Relaxed structures: Pnma SrZrO3(001) on Pbam Bi2Al4O9(100)

1 cell of SrZrO3(001) on 1 of Bi2Al4O9(100), with [100] along [001]; the film is strained by −1.2% and −2.6% in the plane and +1.6% along its normal. The learned potential PET-MAD placed the film on the substrate, for up to three pairs of terminations. DFT then relaxed up to 6 Å on each side of the interface, with the rest of the substrate held and the rest of the film rigid, and the same atoms of each slab alone.

The interface (20 Al, 10 Bi, 87 O, 14 Sr and 14 Zr atoms), relaxed in r2SCAN+rVV10:
145
Lattice="5.6766 0 0 0 8.1016 0 0 0 56" pbc="T T F"
Bi 0.001 1.064 7.571
O 0.001 7.503 8.784
O 1.371 1.789 8.895
O 4.304 1.779 8.899
O 2.837 7.452 8.985
Al 2.838 2.262 9.668
Al 1.436 7.83 9.949
Al 4.241 7.832 9.945
O 2.837 3.84 10.289
O 5.676 0.478 11.022
O 2.834 0.953 10.989
O 1.448 6.399 11.091
O 4.227 6.402 11.091
Al 2.839 5.299 11.214
Bi 0 2.693 11.34
Bi 5.676 6.749 12.615
Al 2.837 1.318 12.76
O 0 4.592 12.803
O 1.407 2.356 12.939
O 4.268 2.356 12.936
O 2.838 4.758 12.883
O 2.838 0 13.904
Al 1.477 4.051 13.904
Al 4.199 4.051 13.904
O 1.421 5.721 14.877
O 4.256 5.721 14.877
O 2.838 3.345 14.961
O 0 3.496 15.005
Al 2.838 6.788 15.048
Bi 0 1.337 15.188
Bi 0 5.388 16.467
Al 2.838 2.737 16.607
O 0 7.547 16.65
O 2.838 7.396 16.694
O 1.421 1.67 16.778
O 4.256 1.67 16.778
Al 1.477 0 17.752
Al 4.199 0 17.752
O 2.838 4.051 17.752
O 1.421 6.432 18.725
O 4.256 6.432 18.725
O 2.838 0.706 18.809
O 0 0.554 18.853
Al 2.838 5.364 18.896
Bi 0 2.713 19.036
Bi 0 6.764 20.315
Al 2.838 1.313 20.454
O 0 4.605 20.498
O 2.838 4.757 20.542
O 1.421 2.381 20.625
O 4.256 2.381 20.625
O 2.838 0 21.599
Al 1.477 4.051 21.599
Al 4.199 4.051 21.599
O 1.397 5.729 22.509
O 4.244 5.73 22.612
O 2.846 3.428 22.723
O 5.652 3.498 22.682
Bi 5.663 1.327 22.845
Al 2.804 6.797 22.757
Bi 0.028 5.369 24.113
O 4.183 1.488 24.318
Al 2.936 2.726 24.348
O 5.666 7.51 24.331
O 1.397 1.83 24.397
O 2.663 7.338 24.419
Al 1.426 0.336 25.366
Al 4.112 8.014 25.427
O 3.343 3.699 25.751
O 4.212 6.307 26.373
O 5.643 0.483 26.478
O 2.774 0.574 26.515
Al 3.543 4.808 27.063
Bi 0.308 6.637 27.558
Sr 4.21 1.886 27.898
O 4.942 4.605 28.273
O 2.272 4.663 28.274
O 4.878 7.795 28.927
O 0.633 2.154 29.407
Zr 0.886 4.129 29.768
Sr 3.542 6.086 30.054
O 1.007 6.304 30.109
Zr 0.78 0.297 30.214
O 2.616 0.368 31.027
O 2.313 3.986 31.221
O 5.275 4.154 31.464
O 5.519 0.406 31.885
O 3.709 6.26 32.478
Zr 3.634 0.194 32.847
Zr 3.667 4.204 32.781
Sr 0.929 2.39 32.892
Sr 0.694 6.2 32.85
O 3.595 2.211 33.287
O 2.036 4.508 34.108
O 2.044 7.978 34.103
O 4.864 4.544 34.504
O 4.863 7.942 34.504
O 0.721 2.192 35.315
Zr 0.81 0.167 35.772
Sr 3.789 2.192 35.792
Zr 0.81 4.216 35.771
Sr 3.506 6.243 35.75
O 0.899 6.243 36.227
O 2.433 0.494 37.039
O 2.432 3.89 37.039
O 5.272 0.494 37.441
O 5.27 3.889 37.44
O 3.738 6.243 38.252
Zr 3.648 0.166 38.708
Sr 0.951 2.192 38.686
Zr 3.648 4.217 38.708
Sr 0.668 6.243 38.729
O 3.558 2.192 39.163
O 2.026 4.545 39.975
O 2.025 7.94 39.976
O 4.864 4.544 40.377
O 4.863 7.942 40.377
O 0.721 2.192 41.188
Zr 0.81 0.167 41.644
Zr 0.81 4.216 41.644
Sr 3.506 6.243 41.623
Sr 3.789 2.192 41.665
O 0.899 6.243 42.099
O 2.433 0.494 42.912
O 2.432 3.89 42.912
O 5.272 0.494 43.313
O 5.27 3.889 43.313
O 3.733 6.244 44.157
Sr 0.661 6.245 44.55
Zr 3.681 0.174 44.602
Sr 0.945 2.194 44.574
Zr 3.681 4.213 44.601
O 3.482 2.193 45.036
O 1.921 4.489 45.744
O 1.923 7.994 45.746
O 4.862 4.43 46.263
O 4.865 8.058 46.261
Zr 1.03 0.115 47.497
O 0.623 2.194 47.5
Sr 3.786 2.196 47.52
Zr 1.029 4.274 47.496
Sr 3.766 6.247 47.676
O 0.578 6.245 47.999
O 2.711 0.222 48.438
O 2.709 4.166 48.436

The strained slab of Pnma SrZrO3(001) alone (42 O, 14 Sr and 14 Zr atoms), relaxed in r2SCAN+rVV10:
70
Lattice="5.6766 0 0 0 8.1016 0 0 0 33.6" pbc="T T F"
O 4.571 0.122 7.072
O 4.57 4.271 7.072
O 1.041 2.196 7.5
Sr 3.509 2.196 7.83
Zr 0.574 0.227 8.01
Zr 0.574 4.165 8.009
O 0.971 6.247 8.005
Sr 3.49 6.247 7.982
O 2.405 0.374 9.258
O 2.405 4.018 9.258
O 5.356 0.455 9.759
O 5.355 3.936 9.758
O 3.817 6.247 10.46
Zr 3.609 0.163 10.911
Zr 3.609 4.229 10.911
Sr 0.672 6.247 10.927
Sr 0.954 2.196 10.951
O 3.547 2.196 11.351
O 2.028 4.565 12.203
O 2.027 7.928 12.203
O 4.852 4.548 12.596
O 4.851 7.945 12.596
O 0.709 2.195 13.407
Sr 3.494 6.246 13.842
Zr 0.798 0.17 13.863
Sr 3.777 2.196 13.884
Zr 0.798 4.22 13.863
O 0.887 6.246 14.319
O 2.421 0.497 15.131
O 2.42 3.893 15.131
O 5.26 0.497 15.533
O 5.258 3.893 15.532
O 3.726 6.246 16.344
Zr 3.636 0.17 16.799
Sr 0.939 2.196 16.778
Zr 3.636 4.221 16.8
Sr 0.656 6.246 16.82
O 3.546 2.195 17.255
O 2.014 4.549 18.067
O 2.013 7.944 18.068
O 4.852 4.548 18.469
O 4.851 7.945 18.469
O 0.709 2.195 19.28
Zr 0.798 0.17 19.736
Zr 0.798 4.22 19.736
Sr 3.494 6.246 19.714
Sr 3.777 2.196 19.757
O 0.887 6.246 20.191
O 2.421 0.497 21.004
O 2.42 3.893 21.004
O 5.26 0.497 21.405
O 5.258 3.893 21.404
O 3.721 6.247 22.248
Sr 0.649 6.248 22.642
Zr 3.669 0.177 22.694
Sr 0.933 2.197 22.666
Zr 3.669 4.216 22.693
O 3.47 2.196 23.128
O 1.909 4.492 23.835
O 1.911 7.997 23.838
O 4.851 4.434 24.354
O 4.853 8.062 24.353
Zr 1.018 0.118 25.588
O 0.611 2.198 25.592
Sr 3.774 2.199 25.611
Zr 1.017 4.277 25.587
Sr 3.754 6.25 25.768
O 0.566 6.248 26.091
O 2.699 0.225 26.529
O 2.697 4.169 26.528

The interface (20 Al, 10 Bi, 87 O, 14 Sr and 14 Zr atoms), relaxed in r2SCAN+rVV10:
145
Lattice="5.6766 0 0 0 8.1016 0 0 0 56" pbc="T T F"
Bi 0.001 1.064 7.08
O 0.001 7.503 8.293
O 1.371 1.789 8.404
O 4.304 1.779 8.408
O 2.837 7.452 8.494
Al 2.838 2.262 9.177
Al 1.436 7.83 9.458
Al 4.241 7.832 9.454
O 2.837 3.84 9.798
O 5.676 0.478 10.531
O 2.834 0.953 10.498
O 1.448 6.399 10.6
O 4.227 6.402 10.6
Al 2.839 5.299 10.723
Bi 0 2.693 10.849
Bi 5.676 6.749 12.124
Al 2.837 1.318 12.269
O 0 4.592 12.312
O 1.407 2.356 12.448
O 4.268 2.356 12.445
O 2.838 4.758 12.392
O 2.838 0 13.413
Al 1.477 4.051 13.413
Al 4.199 4.051 13.413
O 1.421 5.721 14.386
O 4.256 5.721 14.386
O 2.838 3.345 14.47
O 0 3.496 14.514
Al 2.838 6.788 14.557
Bi 0 1.337 14.697
Bi 0 5.388 15.976
Al 2.838 2.737 16.116
O 2.838 7.396 16.203
O 0 7.547 16.159
O 1.421 1.67 16.287
O 4.256 1.67 16.287
Al 1.477 0 17.26
Al 4.199 0 17.26
O 2.838 4.051 17.26
O 1.421 6.432 18.234
O 4.256 6.432 18.234
O 2.838 0.706 18.318
O 0 0.554 18.362
Al 2.838 5.364 18.405
Bi 0 2.713 18.545
Bi 0 6.764 19.824
Al 2.838 1.313 19.963
O 0 4.605 20.007
O 1.421 2.381 20.134
O 4.256 2.381 20.134
O 2.838 4.757 20.051
O 2.838 0 21.108
Al 1.477 4.051 21.108
Al 4.199 4.051 21.108
O 1.391 5.736 22.029
O 2.842 3.337 22.124
O 4.244 5.749 22.125
O 5.665 3.508 22.22
Al 2.798 6.781 22.249
Bi 0.031 1.347 22.398
Bi 0.005 5.418 23.688
Al 2.911 2.767 23.772
O 4.247 1.606 23.931
O 1.477 1.74 23.947
O 0.073 7.642 23.934
O 2.667 7.137 24.03
O 3.033 4.185 24.738
Al 1.519 0.277 25.004
Al 4.369 0.162 25.112
Al 2.87 5.775 25.311
O 4.388 6.456 25.75
O 2.923 0.679 26.053
O 0.159 0.498 26.271
O 1.498 6.023 26.308
Bi 0.052 6.828 27.469
Sr 2.66 1.719 28.229
O 3.385 3.964 29.08
O 1.403 7.755 29.074
O 4.85 1.646 29.631
Zr 4.916 3.662 30.288
Sr 2.309 5.728 30.312
O 5.288 5.823 30.347
Zr 5.421 7.967 30.426
O 1.045 3.555 31.443
O 0.924 0.297 31.841
O 3.93 7.863 31.875
O 3.994 3.663 32.006
O 2.241 5.806 32.784
Zr 2.217 3.742 33.139
Sr 5.026 5.78 33.202
Zr 2.331 7.84 33.228
Sr 5.138 1.773 33.276
O 2.426 1.763 33.672
O 0.649 4.008 34.444
O 0.701 7.512 34.522
O 3.503 4.099 34.88
O 3.504 7.497 34.88
O 5.038 1.748 35.691
Zr 5.127 3.773 36.147
Sr 2.146 5.799 36.126
Zr 5.127 7.825 36.147
Sr 2.429 1.748 36.168
O 5.215 5.799 36.602
O 1.072 0.05 37.415
O 1.073 3.446 37.415
O 3.91 0.05 37.816
O 3.912 3.446 37.816
O 2.378 5.799 38.628
Sr 5.268 1.748 39.062
Zr 2.288 3.774 39.083
Sr 4.985 5.798 39.104
Zr 2.288 7.824 39.084
O 2.199 1.748 39.539
O 0.665 4.101 40.352
O 0.666 7.496 40.351
O 3.503 4.099 40.752
O 3.504 7.497 40.752
O 5.038 1.748 41.564
Sr 2.429 1.748 42.041
Zr 5.127 3.773 42.02
Sr 2.146 5.799 41.998
Zr 5.127 7.825 42.02
O 5.215 5.799 42.475
O 1.072 0.05 43.288
O 1.073 3.446 43.287
O 3.91 0.05 43.688
O 3.912 3.446 43.689
O 2.278 5.792 44.505
Sr 5.07 5.837 44.941
Sr 5.232 1.746 44.989
Zr 2.33 3.777 44.97
Zr 2.268 7.822 44.958
O 2.24 1.746 45.389
O 0.555 3.991 46.108
O 3.759 7.404 46.334
O 0.862 7.603 46.477
O 3.463 4.048 46.695
O 5.047 1.745 47.742
Sr 2.28 1.77 47.872
Zr 5.319 3.825 47.859
Zr 4.824 7.768 47.935
Sr 2.199 5.839 47.997
O 5.196 5.814 48.367
O 1.307 3.691 48.843
O 3.167 7.902 48.94

The strained slab of Pnma SrZrO3(001) alone (42 O, 14 Sr and 14 Zr atoms), relaxed in r2SCAN+rVV10:
70
Lattice="5.6766 0 0 0 8.1016 0 0 0 33.6" pbc="T T F"
O 3.232 3.866 7.021
O 1.373 7.763 6.963
O 5.026 1.742 7.508
Sr 2.338 1.725 7.883
Zr 5.386 7.891 7.947
Zr 4.894 3.736 7.999
Sr 2.262 5.785 8.01
O 5.153 5.812 8.127
O 1.073 3.509 9.182
O 3.659 8.061 9.388
O 0.745 0.122 9.581
O 3.977 3.563 9.748
O 2.311 5.811 10.486
Sr 5.144 1.748 10.931
Zr 2.217 3.784 10.905
Sr 4.995 5.823 10.884
Zr 2.272 7.838 10.925
O 2.272 1.765 11.361
O 0.62 4.088 12.158
O 0.673 7.474 12.248
O 3.476 4.114 12.582
O 3.476 7.512 12.582
O 5.01 1.762 13.393
Zr 5.099 3.788 13.849
Sr 2.119 5.813 13.828
Zr 5.099 7.839 13.849
Sr 2.402 1.762 13.87
O 5.188 5.813 14.305
O 1.044 0.065 15.117
O 1.046 3.46 15.117
O 3.883 0.065 15.518
O 3.884 3.46 15.518
O 2.351 5.813 16.33
Sr 5.241 1.762 16.764
Zr 2.261 3.788 16.785
Sr 4.958 5.813 16.806
Zr 2.261 7.839 16.786
O 2.171 1.762 17.241
O 0.638 4.116 18.054
O 0.639 7.511 18.053
O 3.476 4.114 18.455
O 3.476 7.512 18.455
O 5.01 1.762 19.266
Sr 2.402 1.762 19.743
Zr 5.099 3.788 19.722
Sr 2.119 5.813 19.7
Zr 5.099 7.839 19.722
O 5.188 5.813 20.177
O 1.044 0.065 20.99
O 1.046 3.46 20.99
O 3.883 0.065 21.39
O 3.884 3.46 21.391
O 2.251 5.806 22.208
Sr 5.042 5.851 22.643
Sr 5.205 1.76 22.691
Zr 2.303 3.792 22.672
Zr 2.241 7.837 22.66
O 2.213 1.76 23.091
O 0.527 4.006 23.81
O 3.732 7.419 24.036
O 0.835 7.617 24.179
O 3.435 4.063 24.397
O 5.02 1.76 25.444
Sr 2.252 1.785 25.575
Zr 5.291 3.839 25.561
Zr 4.796 7.782 25.637
Sr 2.172 5.853 25.699
O 5.169 5.829 26.069
O 1.279 3.705 26.546
O 3.14 7.916 26.642
